Relaxed crystal structures

MgPd7Si2 (I4/mmm), relaxed in r2SCAN:
{"group": "I4/mmm", "cell": {"a": 3.963, "c": 19.414}, "sites": [["Mg", "2a", 0, 0, 0], ["Pd", "2b", 0, 0, 0.5], ["Pd", "4d", 0, 0.5, 0.25], ["Pd", "8g", 0, 0.5, 0.1038], ["Si", "4e", 0, 0, 0.327]]}

Mg2Pd2Al (I4/mmm), relaxed in r2SCAN:
{"group": "I4/mmm", "cell": {"a": 3.091, "c": 17.216}, "sites": [["Al", "2a", 0, 0, 0], ["Pd", "4e", 0, 0, 0.4154], ["Mg", "4e", 0, 0, 0.1815]]}

LiMg2Pd2 (I4/mmm), relaxed in r2SCAN:
{"group": "I4/mmm", "cell": {"a": 3.116, "c": 16.453}, "sites": [["Li", "2a", 0, 0, 0], ["Pd", "4e", 0, 0, 0.4118], ["Mg", "4e", 0, 0, 0.1796]]}

Li2MgPd2 (I4/mmm), relaxed in r2SCAN:
{"group": "I4/mmm", "cell": {"a": 3.069, "c": 15.658}, "sites": [["Mg", "2a", 0, 0, 0], ["Pd", "4e", 0, 0, 0.3957], ["Li", "4e", 0, 0, 0.1946]]}

Na2MgPd2 (I4/mmm), relaxed in r2SCAN:
{"group": "I4/mmm", "cell": {"a": 3.12, "c": 20.77}, "sites": [["Mg", "2a", 0, 0, 0], ["Pd", "4e", 0, 0, 0.4258], ["Na", "4e", 0, 0, 0.1691]]}

Li4MgPd4Al (Cmmm), relaxed in r2SCAN:
{"group": "Cmmm", "cell": {"a": 4.241, "b": 16.244, "c": 4.241}, "sites": [["Mg", "2a", 0, 0, 0], ["Al", "2c", 0.5, 0, 0.5], ["Pd", "4i", 0, 0.4034, 0], ["Pd", "4j", 0, 0.0966, 0.5], ["Li", "4i", 0, 0.1912, 0], ["Li", "4j", 0, 0.309, 0.5]]}

Na4CaMgPd4 (Cmmm), relaxed in r2SCAN:
{"group": "Cmmm", "cell": {"a": 4.569, "b": 20.735, "c": 4.568}, "sites": [["Mg", "2a", 0, 0, 0], ["Ca", "2c", 0.5, 0, 0.5], ["Pd", "4i", 0, 0.4201, 0], ["Pd", "4j", 0, 0.0799, 0.5], ["Na", "4i", 0, 0.17, 0], ["Na", "4j", 0, 0.3277, 0.5]]}

Li4MgPd4Cu (Cmmm), relaxed in PBEsol:
{"group": "Cmmm", "cell": {"a": 4.245, "b": 15.273, "c": 4.25}, "sites": [["Mg", "2a", 0, 0, 0], ["Cu", "2c", 0.5, 0, 0.5], ["Pd", "4i", 0, 0.3978, 0], ["Pd", "4j", 0, 0.102, 0.5], ["Li", "4i", 0, 0.196, 0], ["Li", "4j", 0, 0.3064, 0.5]]}

Li4MgPd4Ga (Cmmm), relaxed in r2SCAN:
{"group": "Cmmm", "cell": {"a": 4.234, "b": 16.249, "c": 4.236}, "sites": [["Mg", "2a", 0, 0, 0], ["Ga", "2c", 0.5, 0, 0.5], ["Pd", "4i", 0, 0.402, 0], ["Pd", "4j", 0, 0.0978, 0.5], ["Li", "4i", 0, 0.192, 0], ["Li", "4j", 0, 0.3084, 0.5]]}

Li2MgPd2 (P-3m1), relaxed in r2SCAN:
{"group": "P-3m1", "cell": {"a": 4.474, "c": 5.076}, "sites": [["Mg", "1a", 0, 0, 0], ["Pd", "2d", "1/3", "2/3", 0.1149], ["Li", "2d", "1/3", "2/3", 0.6269]]}

Li2MgPd2 (R-3m), relaxed in r2SCAN:
{"group": "R-3m", "cell": {"a": 4.316, "c": 13.859}, "sites": [["Mg", "3a", 0, 0, 0], ["Li", "6c", 0, 0, 0.2061], ["Pd", "6c", 0, 0, 0.4006]]}
